Relaxed structures from a DFT study of an O vacancy near the interface of amorphous HfO2 on amorphous InGaZnO4

They can include metastable forms and reference structures, such as a clean host or a free molecule. Learned potentials proposed many of the starting structures, and made any amorphous part.

A reaction's end (Ga20HHf40In20O159Zn20, charge +1), relaxed in r2SCAN:
260
Lattice="11 0 0 0 11 0 0 0 26.3517" pbc="T T T"
O 7.802 1.012 0.045
O 6.047 8.369 0.115
In 1.748 9.335 0.17
O 5.194 0.039 0.447
O 4.308 5.708 0.494
Ga 0.905 4.357 0.733
O 3.418 8.255 0.702
In 9.397 2.183 0.823
Zn 5.307 1.98 0.985
O 10.462 5.648 0.965
O 0.195 8.038 1.065
O 7.645 9.746 1.535
Zn 7.031 7.514 1.598
O 7.195 5.4 1.722
H 1.798 5.546 1.772
In 4.846 9.533 1.812
In 9.726 9.629 1.819
O 0.798 10.299 1.836
In 1.923 1.033 1.932
Zn 7.285 0.558 2.09
O 1.117 3.067 2.131
O 3.768 2.017 2.226
O 6.726 2.424 2.317
Ga 8.99 5.495 2.296
In 3.672 6.586 2.3
Ga 0.575 6.761 2.34
O 8.84 7.441 2.31
O 9.308 0.83 2.593
O 9.309 3.634 2.627
O 5.417 7.734 2.791
Zn 6.178 4.178 2.913
O 3.208 10.353 2.878
Zn 3.028 3.504 3.12
O 1.946 7.702 3.1
O 4.461 4.826 3.441
O 5.88 10.821 3.394
Ga 1.588 9.531 3.542
O 10.51 5.921 3.636
Zn 4.243 0.802 3.773
Zn 8.172 2.469 3.849
In 0.13 3.867 3.859
O 10.429 9.304 3.886
O 1.244 0.713 4.078
O 7.742 6.013 4.525
In 9.207 7.625 4.514
In 10.227 0.4 4.578
O 2.019 4.163 4.616
In 5.881 7.265 4.777
Ga 6.89 10.411 4.848
O 3.751 6.89 4.877
O 6.759 3.328 4.978
O 7.396 8.7 4.995
O 8.199 0.734 5.203
O 10.195 2.663 5.222
O 3.737 1.756 5.359
O 2.059 9.432 5.391
In 3.694 4.91 5.582
Ga 7.3 4.838 5.878
In 2.022 0.634 6.079
Zn 5.425 2.2 6.052
Ga 3.043 8.046 6.088
O 5.984 0.13 6.298
O 5.685 5.667 6.297
O 9.965 7.529 6.472
O 10.982 10.754 6.477
O 4.807 8.497 6.677
Zn 0.433 8.806 6.78
Ga 10.64 3.076 6.975
Ga 7.751 1.015 7.083
O 0.098 4.789 7.434
O 8.362 4.905 7.383
O 1.884 7.435 7.358
Ga 4.9 10.17 7.454
O 1.011 1.936 7.604
O 3.324 4.523 7.578
Ga 9.781 6.118 7.593
O 6.478 2.294 7.67
Zn 5.57 6.994 7.746
O 3.147 10.708 7.673
O 9.201 2.182 7.779
O 8.467 10.6 8.023
Zn 1.769 5.627 8.099
In 10.406 0.392 8.433
O 7.218 7.288 8.688
O 0.611 9.533 8.816
In 7.801 3.491 8.93
O 5.767 10.445 9.018
Zn 2.026 2.283 9.171
Ga 2.391 10.006 9.246
Ga 4.215 4.545 9.28
O 4.524 6.458 9.261
O 10.274 6.693 9.33
In 7.57 9.217 9.255
Zn 5.499 1.406 9.444
O 3.94 2.684 9.547
O 6.105 4.49 10.016
O 3.658 8.918 9.994
O 2.409 5.406 10.103
Ga 10.906 8.354 10.078
O 2.152 0.476 10.271
O 7.177 1.97 10.268
O 10.099 0.924 10.397
Ga 3.162 7.154 10.545
O 9.038 3.98 10.578
In 6.339 6.614 10.563
O 9.279 9.052 10.596
Ga 9.64 5.707 10.779
O 1.35 2.764 10.95
O 1.405 7.917 11.072
O 6.49 8.793 11.08
Ga 4.917 9.848 11.122
O 5.056 0.675 11.305
In 8.318 0.664 11.361
Zn 0.65 0.612 11.56
In 3.387 1.846 11.58
Ga 1.707 4.421 11.641
O 8.19 6.447 11.616
Zn 6.752 3.342 11.707
O 0.006 5.228 11.908
O 4.547 6.755 11.879
O 3.498 3.929 12.137
In 9.864 3.24 12.449
In 8.584 8.454 12.55
O 0.279 9.951 12.562
O 4.226 9.416 12.794
O 7.925 2.175 12.883
Ga 4.463 5.238 12.891
Ga 1.056 8.328 12.967
O 8.073 10.509 13.022
O 6.187 4.536 13.146
O 10.771 1.556 13.187
O 2.635 1.01 13.324
O 2.011 6.693 13.449
O 10.389 7.488 13.362
Zn 5.516 8.258 13.502
O 1.168 3.915 13.589
Zn 7.759 5.794 13.715
O 7.216 7.625 13.836
O 9.383 4.607 13.986
Zn 10.267 10.72 13.952
Hf 0.219 5.726 14.132
Zn 3.27 10.322 14.161
Hf 1.421 2.12 14.464
Hf 7.417 0.973 14.624
O 4.253 5.519 14.72
O 1.844 8.857 14.743
O 5.648 2.261 15.063
Hf 2.982 7.134 15.273
O 4.704 8.214 15.331
Hf 5.666 4.238 15.399
O 8.964 10.886 15.389
O 0.661 0.316 15.521
O 8.423 2.361 15.72
O 7.338 5.205 15.681
O 6.086 10.834 15.724
O 2.869 2.617 15.843
O 1.638 5.656 15.834
O 0.083 2.796 15.929
O 10.189 6.017 15.915
O 3.345 10.731 16.066
Hf 9.179 4.271 16.201
Hf 4.512 1.268 16.517
Hf 9.994 1.16 16.578
Hf 1.294 9.733 16.714
Hf 5.828 9.047 16.78
O 7.502 8.052 16.927
O 2.391 7.853 17.142
O 10.793 8.261 17.136
O 5.371 4.28 17.336
Hf 0.587 6.412 17.448
Hf 1.749 3.35 17.475
O 10.87 4.337 17.656
O 10.457 10.604 17.834
O 5.075 7.406 17.919
O 5.83 1.468 18.039
O 8.296 4.62 17.974
Hf 6.727 6.107 18.149
Hf 9.024 8.756 18.136
O 9.316 1.994 18.304
O 3.451 2.279 18.264
O 2.234 10.259 18.355
O 5.083 9.92 18.532
O 2.097 5.137 18.56
O 7.939 10.403 18.564
O 1.009 1.973 18.653
Hf 3.528 8.495 19.01
Hf 5.192 3.215 19.147
O 8.099 7.183 19.197
Hf 9.807 3.798 19.312
O 10.572 6.113 19.327
Hf 9.638 0.437 19.64
Hf 6.282 0.249 19.744
Hf 2.533 0.841 19.675
O 5.827 5.287 19.708
O 1.649 7.763 19.691
O 9.958 8.89 19.986
O 6.819 2.503 20.157
O 4.531 1.271 20.378
Hf 1.369 5.756 20.375
O 0.478 0.169 20.618
O 8.626 4.796 20.574
O 2.968 9.918 20.619
O 0.411 4.026 20.744
O 4.248 7.595 20.67
O 9.66 2.213 20.772
O 4.138 3.83 20.79
O 8.08 0.167 20.923
Hf 9.241 6.72 20.91
Hf 0.779 9.117 21.032
O 2.24 1.991 21.385
O 5.952 9.92 21.45
Hf 4.655 5.716 21.586
Hf 7.501 3.543 21.722
O 0.146 7.017 21.761
Hf 0.352 2.234 21.876
O 7.858 7.815 21.868
O 2.535 5.924 21.991
Hf 4.089 2.33 22.312
O 6.49 5.202 22.303
Hf 4.151 9.212 22.253
Hf 7.86 9.773 22.385
O 2.062 8.676 22.603
O 10.036 9.549 22.566
O 3.985 0.211 22.843
O 6.126 2.405 22.863
O 8.938 5.668 22.915
O 5.068 7.384 23.121
O 4.135 4.282 23.215
O 8.664 2.92 23.262
Hf 1.512 6.951 23.447
O 0.596 0.818 23.468
O 0.355 3.386 23.553
Hf 7.211 6.718 23.578
O 8.483 0.137 23.989
O 7.247 8.751 24.123
O 3.233 2.124 24.302
Hf 9.676 4.417 24.347
Hf 10.361 10.428 24.351
O 6.088 0.277 24.531
Hf 7.268 1.968 24.545
O 0.072 6.021 24.622
O 3.897 9.259 24.553
O 2.928 6.328 24.712
Hf 4.099 0.243 24.858
O 5.849 5.809 24.929
O 0.582 8.639 24.856
Hf 1.178 2.063 25.023
Hf 4.016 4.339 25.178
O 8.454 6.316 25.332
Hf 4.534 7.407 25.351
O 5.569 3.034 25.718
O 8.253 3.549 25.651
Hf 10.123 7.304 25.846
Hf 7.224 10.005 25.784
O 10.746 0.821 25.929
O 9.272 9.265 25.881
O 10.753 3.351 26.015
O 2.257 3.72 26.009
O 2.363 0.418 26.127
Zn 6.9 4.842 26.25

A reaction's end (Ga20HHf40In20O159Zn20, charge +1), relaxed in r2SCAN:
260
Lattice="11 0 0 0 11 0 0 0 26.3517" pbc="T T T"
O 7.802 1.054 0.051
O 6.031 8.362 0.108
In 1.702 9.259 0.17
O 5.172 0.014 0.433
H 9.993 4.874 0.509
O 4.255 5.7 0.512
O 3.402 8.243 0.688
In 9.426 2.25 0.847
Ga 1.298 4.379 0.931
O 9.797 5.758 0.881
Zn 5.273 1.955 0.988
O 0.129 7.88 1.025
O 7.613 9.769 1.507
Zn 6.992 7.572 1.625
O 7.063 5.44 1.788
In 4.814 9.511 1.796
O 0.754 10.198 1.819
In 1.915 0.936 1.944
In 9.681 9.556 1.873
Zn 7.291 0.565 2.089
Ga 0.655 6.48 2.142
O 1.175 2.949 2.215
O 3.779 1.913 2.273
O 6.688 2.399 2.33
In 3.665 6.527 2.335
O 8.724 7.56 2.478
O 9.304 0.828 2.603
Ga 8.787 5.566 2.565
O 9.256 3.658 2.652
O 5.377 7.726 2.812
Zn 6.069 4.121 2.879
O 3.161 10.249 2.898
O 1.904 7.55 3.023
Zn 3.014 3.26 3.374
O 5.887 10.748 3.402
O 4.371 4.745 3.473
Ga 1.542 9.368 3.525
O 10.498 5.928 3.567
Zn 4.24 0.68 3.792
Zn 8.158 2.457 3.845
In 0.111 3.881 3.83
O 10.48 9.31 3.924
O 1.252 0.72 4.082
O 7.841 5.944 4.476
In 10.245 0.423 4.571
In 9.27 7.651 4.57
O 1.96 4.106 4.742
In 5.888 7.282 4.779
O 3.746 6.892 4.878
Ga 6.904 10.382 4.864
O 6.746 3.306 4.981
O 7.416 8.671 5.075
O 8.205 0.711 5.209
O 10.187 2.674 5.216
O 3.732 1.745 5.318
O 2.028 9.366 5.377
In 3.675 4.93 5.593
Ga 7.325 4.811 5.852
Zn 5.422 2.182 6.04
In 2.015 0.614 6.064
Ga 3.052 8.032 6.115
O 5.974 0.124 6.29
O 5.732 5.696 6.251
O 9.994 7.521 6.513
O 10.986 10.753 6.481
O 4.819 8.485 6.68
Zn 0.456 8.806 6.799
Ga 10.665 3.074 6.958
Ga 7.762 1.017 7.079
O 8.361 4.904 7.377
O 1.909 7.425 7.399
O 0.103 4.777 7.476
Ga 4.906 10.16 7.454
O 1.026 1.931 7.6
O 3.359 4.53 7.587
Ga 9.786 6.103 7.622
O 3.141 10.677 7.647
O 6.481 2.287 7.665
Zn 5.599 6.979 7.744
O 9.213 2.185 7.771
O 8.469 10.604 8.03
Zn 1.78 5.61 8.116
In 10.413 0.396 8.432
O 7.239 7.282 8.694
O 0.613 9.531 8.822
In 7.814 3.482 8.924
O 5.767 10.44 9.018
Zn 2.036 2.278 9.169
Ga 2.396 9.999 9.24
Ga 4.235 4.541 9.29
O 4.544 6.457 9.261
In 7.577 9.216 9.256
Zn 5.511 1.403 9.442
O 10.274 6.692 9.351
O 3.95 2.68 9.549
O 6.119 4.485 10.017
O 3.664 8.915 9.989
O 2.427 5.401 10.111
Ga 10.911 8.354 10.088
O 2.166 0.471 10.263
O 7.19 1.963 10.262
O 10.113 0.927 10.398
Ga 3.172 7.152 10.541
O 9.029 3.981 10.59
In 6.349 6.613 10.567
O 9.283 9.056 10.603
Ga 9.642 5.704 10.795
O 1.364 2.758 10.95
O 1.413 7.914 11.076
O 6.495 8.792 11.08
Ga 4.922 9.847 11.118
O 5.068 0.672 11.305
In 8.331 0.659 11.36
Zn 0.664 0.609 11.559
In 3.399 1.842 11.58
Ga 1.716 4.414 11.645
O 8.193 6.447 11.629
Zn 6.772 3.345 11.702
O 0.014 5.219 11.912
O 4.554 6.753 11.879
O 3.506 3.924 12.143
In 9.869 3.237 12.455
In 8.589 8.454 12.556
O 0.285 9.948 12.561
O 4.226 9.413 12.788
O 7.931 2.171 12.882
Ga 4.472 5.235 12.891
Ga 1.063 8.325 12.969
O 8.083 10.509 13.023
O 6.196 4.535 13.146
O 10.775 1.552 13.186
O 2.636 1.005 13.32
O 10.395 7.482 13.36
O 2.016 6.686 13.453
Zn 5.517 8.257 13.498
O 1.173 3.909 13.593
Zn 7.763 5.798 13.721
O 7.218 7.63 13.842
Zn 10.267 10.719 13.949
O 9.386 4.606 13.988
Hf 0.225 5.72 14.134
Zn 3.273 10.316 14.158
Hf 1.425 2.113 14.465
Hf 7.419 0.971 14.623
O 4.26 5.516 14.719
O 1.846 8.851 14.743
O 5.65 2.256 15.057
Hf 2.986 7.128 15.275
O 4.704 8.214 15.326
Hf 5.672 4.234 15.395
O 8.966 10.887 15.391
O 0.66 0.314 15.52
O 8.423 2.361 15.723
O 7.341 5.207 15.684
O 6.087 10.83 15.719
O 2.872 2.616 15.84
O 1.644 5.647 15.841
O 0.086 2.796 15.931
O 10.195 6.016 15.915
O 3.343 10.73 16.061
Hf 9.182 4.27 16.201
Hf 4.512 1.265 16.511
Hf 9.994 1.16 16.582
Hf 1.294 9.732 16.711
Hf 5.832 9.043 16.774
O 7.506 8.044 16.927
O 2.392 7.85 17.142
O 10.793 8.26 17.137
O 5.37 4.272 17.33
Hf 0.588 6.412 17.449
Hf 1.75 3.353 17.472
O 10.869 4.337 17.662
O 10.463 10.604 17.831
O 5.077 7.4 17.911
O 5.829 1.464 18.033
O 8.298 4.613 17.971
Hf 6.73 6.101 18.145
Hf 9.024 8.755 18.136
O 9.314 1.983 18.313
O 3.448 2.274 18.258
O 2.231 10.261 18.351
O 5.082 9.913 18.523
O 2.094 5.135 18.569
O 7.936 10.398 18.557
O 1.005 1.984 18.657
Hf 3.53 8.489 19.002
Hf 5.191 3.211 19.142
O 8.097 7.184 19.202
Hf 9.81 3.782 19.314
O 10.568 6.12 19.327
Hf 9.647 0.422 19.648
Hf 6.283 0.246 19.736
Hf 2.529 0.842 19.67
O 5.817 5.279 19.696
O 1.644 7.764 19.684
O 9.959 8.932 19.985
O 6.815 2.502 20.155
O 4.527 1.264 20.371
Hf 1.359 5.76 20.377
O 0.492 0.174 20.627
O 8.615 4.783 20.554
O 2.967 9.91 20.612
O 4.238 7.579 20.659
O 9.68 2.199 20.782
O 4.125 3.82 20.78
O 0.394 4.04 20.777
O 8.073 0.18 20.914
Hf 9.235 6.702 20.908
Hf 0.789 9.118 21.024
O 2.235 1.998 21.378
O 5.952 9.913 21.435
Hf 4.63 5.695 21.573
Hf 7.495 3.541 21.724
O 0.133 7.039 21.756
Hf 0.361 2.234 21.896
O 7.881 7.836 21.87
O 2.515 5.923 21.999
Hf 4.154 9.206 22.244
Hf 4.091 2.312 22.306
O 6.47 5.201 22.283
Hf 7.862 9.801 22.39
O 2.06 8.676 22.6
O 10.026 9.602 22.588
O 3.989 0.193 22.829
O 6.125 2.413 22.857
O 8.92 5.652 22.879
O 5.059 7.362 23.109
O 4.128 4.267 23.213
O 8.658 2.932 23.27
O 0.61 0.863 23.498
Hf 7.146 6.752 23.524
Hf 1.496 6.965 23.451
O 0.353 3.409 23.605
O 8.46 0.167 23.993
O 7.194 8.795 24.104
O 3.205 2.088 24.26
Hf 9.686 4.449 24.306
Hf 10.357 10.502 24.351
O 6.058 0.321 24.538
O 3.901 9.242 24.531
Hf 7.252 2.001 24.574
O 0.003 6.095 24.608
O 2.897 6.328 24.714
O 0.544 8.704 24.838
Hf 4.061 0.228 24.851
O 5.809 5.782 24.946
Hf 1.198 2.148 25.078
Hf 4.108 4.322 25.181
O 8.332 6.409 25.223
Hf 4.499 7.4 25.366
O 5.588 2.983 25.704
O 8.308 3.605 25.667
Hf 10.004 7.392 25.772
Hf 7.185 10.047 25.775
O 10.703 0.998 25.925
O 9.251 9.342 25.882
O 2.32 0.376 26.127
O 2.443 3.568 26.111
O 10.869 3.617 26.191
Zn 7.045 5.01 26.261

A reaction's end (Ga20HHf40In20O159Zn20, charge +1), relaxed in r2SCAN:
260
Lattice="11 0 0 0 11 0 0 0 26.3517" pbc="T T T"
O 7.836 1.01 0.041
O 6.048 8.397 0.13
In 1.717 9.384 0.215
O 5.183 0.067 0.464
O 4.338 5.746 0.453
Ga 1.028 4.356 0.741
O 3.393 8.28 0.679
In 9.411 2.268 0.817
O 10.947 5.828 0.945
Zn 5.255 2.001 0.962
O 10.99 8.259 1.124
O 7.681 9.74 1.535
Zn 7.041 7.58 1.627
O 7.075 5.435 1.787
In 4.813 9.551 1.805
In 9.738 9.838 1.807
O 0.825 10.397 1.873
Zn 7.241 0.569 2.027
In 1.956 1.099 1.955
H 2.171 5.221 2.013
O 0.978 3.008 2.107
In 3.586 6.597 2.24
O 3.76 2.138 2.255
O 6.709 2.432 2.282
Ga 0.327 6.953 2.413
O 8.822 7.371 2.413
O 9.284 0.937 2.598
O 9.248 3.737 2.693
Zn 6.042 4.112 2.842
Ga 8.67 5.521 2.79
O 5.349 7.746 2.782
O 3.227 10.406 2.898
Zn 2.944 3.731 2.955
O 1.852 7.758 3.014
O 5.883 10.853 3.382
O 4.479 4.886 3.508
Ga 1.602 9.603 3.564
Zn 4.26 0.886 3.77
Zn 8.135 2.446 3.827
O 10.49 5.974 3.764
In 0.109 3.917 3.854
O 10.357 9.384 3.886
O 1.256 0.689 4.115
O 7.798 5.952 4.515
In 10.233 0.46 4.617
O 2.001 4.068 4.623
In 9.178 7.744 4.594
In 5.758 7.247 4.754
Ga 6.863 10.403 4.843
O 3.635 6.869 4.905
O 6.757 3.283 5.004
O 7.3 8.662 4.995
O 8.191 0.704 5.21
O 10.201 2.674 5.222
O 3.745 1.74 5.404
O 2.026 9.417 5.41
In 3.652 4.867 5.574
Ga 7.279 4.8 5.882
In 2.027 0.646 6.108
Zn 5.421 2.184 6.087
Ga 2.993 8.033 6.134
O 5.985 0.108 6.314
O 5.69 5.69 6.255
O 9.918 7.585 6.535
O 10.977 10.777 6.51
O 4.774 8.479 6.679
Zn 0.416 8.836 6.829
Ga 10.643 3.09 6.973
Ga 7.75 1.003 7.087
O 0.08 4.81 7.435
O 8.34 4.912 7.385
O 1.847 7.457 7.428
Ga 4.89 10.15 7.461
O 1.012 1.959 7.619
O 3.32 4.54 7.585
Ga 9.755 6.131 7.611
O 6.481 2.278 7.691
Zn 5.575 6.987 7.74
O 3.139 10.692 7.686
O 9.2 2.19 7.774
O 8.47 10.606 8.046
Zn 1.754 5.629 8.12
In 10.403 0.417 8.46
O 7.221 7.284 8.685
O 0.597 9.555 8.847
In 7.805 3.485 8.938
O 5.761 10.431 9.024
Zn 2.026 2.291 9.185
Ga 4.213 4.545 9.287
O 4.529 6.457 9.26
O 10.265 6.697 9.345
In 7.57 9.212 9.261
Ga 2.385 10.003 9.264
Zn 5.503 1.399 9.449
O 3.943 2.684 9.549
O 6.107 4.487 10.017
O 3.655 8.913 10
O 2.415 5.402 10.113
Ga 10.9 8.358 10.095
O 2.155 0.479 10.281
O 7.18 1.965 10.278
O 10.099 0.948 10.422
Ga 3.163 7.151 10.548
O 9.038 3.981 10.584
In 6.342 6.609 10.563
O 9.273 9.06 10.61
Ga 9.641 5.705 10.792
O 1.352 2.766 10.962
O 1.404 7.915 11.077
O 6.489 8.785 11.083
Ga 4.92 9.843 11.12
O 5.06 0.67 11.306
In 8.315 0.654 11.371
Zn 0.656 0.61 11.574
In 3.395 1.844 11.585
O 8.189 6.446 11.624
Zn 6.76 3.338 11.713
Ga 1.714 4.421 11.655
O 0.009 5.224 11.914
O 4.551 6.75 11.88
O 3.507 3.924 12.141
In 9.871 3.231 12.447
In 8.585 8.451 12.562
O 0.274 9.943 12.561
O 4.228 9.41 12.791
O 7.931 2.171 12.89
Ga 4.472 5.234 12.893
Ga 1.059 8.323 12.971
O 8.064 10.503 13.031
O 6.195 4.534 13.149
O 10.775 1.551 13.197
O 2.636 1.003 13.322
O 2.014 6.684 13.446
O 10.391 7.482 13.366
Zn 5.519 8.252 13.497
O 1.176 3.912 13.592
Zn 7.767 5.79 13.722
O 7.217 7.62 13.845
O 9.388 4.599 13.988
Zn 10.275 10.714 13.96
Hf 0.222 5.72 14.135
Zn 3.277 10.316 14.16
Hf 1.428 2.116 14.466
Hf 7.423 0.969 14.628
O 4.26 5.514 14.721
O 1.848 8.851 14.738
O 5.654 2.257 15.06
Hf 2.987 7.127 15.269
O 4.707 8.211 15.325
Hf 5.673 4.234 15.4
O 8.971 10.882 15.394
O 0.667 0.312 15.52
O 8.429 2.356 15.727
O 7.345 5.202 15.688
O 6.089 10.829 15.72
O 2.878 2.615 15.839
O 1.643 5.65 15.832
O 0.091 2.793 15.929
O 10.194 6.013 15.918
O 3.348 10.728 16.061
Hf 9.187 4.264 16.204
Hf 4.518 1.262 16.512
Hf 10.002 1.157 16.581
Hf 1.302 9.729 16.71
Hf 5.837 9.04 16.771
O 7.513 8.048 16.922
O 2.399 7.848 17.136
O 10.802 8.258 17.132
O 5.376 4.276 17.334
Hf 0.596 6.408 17.447
Hf 1.758 3.347 17.472
O 10.878 4.332 17.657
O 10.469 10.6 17.833
O 5.087 7.401 17.911
O 5.842 1.466 18.028
O 8.305 4.614 17.978
Hf 6.741 6.103 18.143
Hf 9.034 8.754 18.13
O 9.329 1.991 18.308
O 3.461 2.273 18.257
O 2.242 10.251 18.35
O 5.092 9.917 18.519
O 1.019 1.965 18.646
O 2.109 5.133 18.553
O 7.951 10.401 18.555
Hf 3.541 8.489 19.002
Hf 5.203 3.211 19.142
O 8.114 7.178 19.191
Hf 9.818 3.797 19.316
O 10.583 6.107 19.323
Hf 9.651 0.433 19.639
Hf 6.294 0.247 19.73
Hf 2.547 0.835 19.665
O 5.841 5.281 19.702
O 1.661 7.757 19.679
O 9.969 8.888 19.981
O 6.832 2.497 20.146
O 4.544 1.267 20.364
Hf 1.383 5.751 20.37
O 0.488 0.164 20.616
O 8.646 4.794 20.585
O 2.981 9.912 20.61
O 0.427 4.02 20.737
O 4.26 7.588 20.659
O 9.668 2.211 20.781
O 4.148 3.826 20.785
O 8.089 0.166 20.913
Hf 9.258 6.724 20.907
Hf 0.795 9.11 21.023
O 2.253 1.984 21.369
O 5.964 9.914 21.431
Hf 4.672 5.71 21.578
Hf 7.512 3.53 21.717
O 0.167 7.019 21.745
Hf 0.37 2.227 21.871
O 7.865 7.819 21.852
O 2.552 5.916 21.983
Hf 4.167 9.208 22.242
Hf 4.099 2.323 22.303
O 6.51 5.198 22.294
Hf 7.862 9.777 22.373
O 2.073 8.681 22.597
O 10.045 9.54 22.565
O 4.014 0.203 22.824
O 6.137 2.393 22.85
O 8.953 5.696 22.922
O 5.078 7.363 23.106
O 4.163 4.278 23.217
O 8.657 2.944 23.283
Hf 1.539 6.95 23.436
O 0.601 0.823 23.465
O 0.366 3.387 23.545
Hf 7.231 6.72 23.557
O 8.478 0.143 23.962
O 7.21 8.749 24.102
O 3.206 2.091 24.249
Hf 9.706 4.428 24.341
Hf 10.351 10.434 24.338
O 6.094 0.282 24.542
O 3.931 9.262 24.529
Hf 7.251 1.99 24.564
O 0.082 6.039 24.566
O 2.957 6.33 24.698
Hf 4.101 0.245 24.841
O 5.907 5.817 24.928
O 0.618 8.646 24.885
Hf 1.187 2.068 25.02
Hf 4.073 4.359 25.18
Hf 4.559 7.418 25.332
O 8.512 6.32 25.374
O 5.561 2.986 25.671
O 8.265 3.569 25.68
O 9.25 9.267 25.793
Hf 7.245 10.001 25.756
O 10.736 0.848 25.928
Hf 10.188 7.32 25.85
O 10.786 3.429 26.013
O 2.346 3.657 26.033
O 2.374 0.434 26.129
Zn 7.046 4.987 26.277
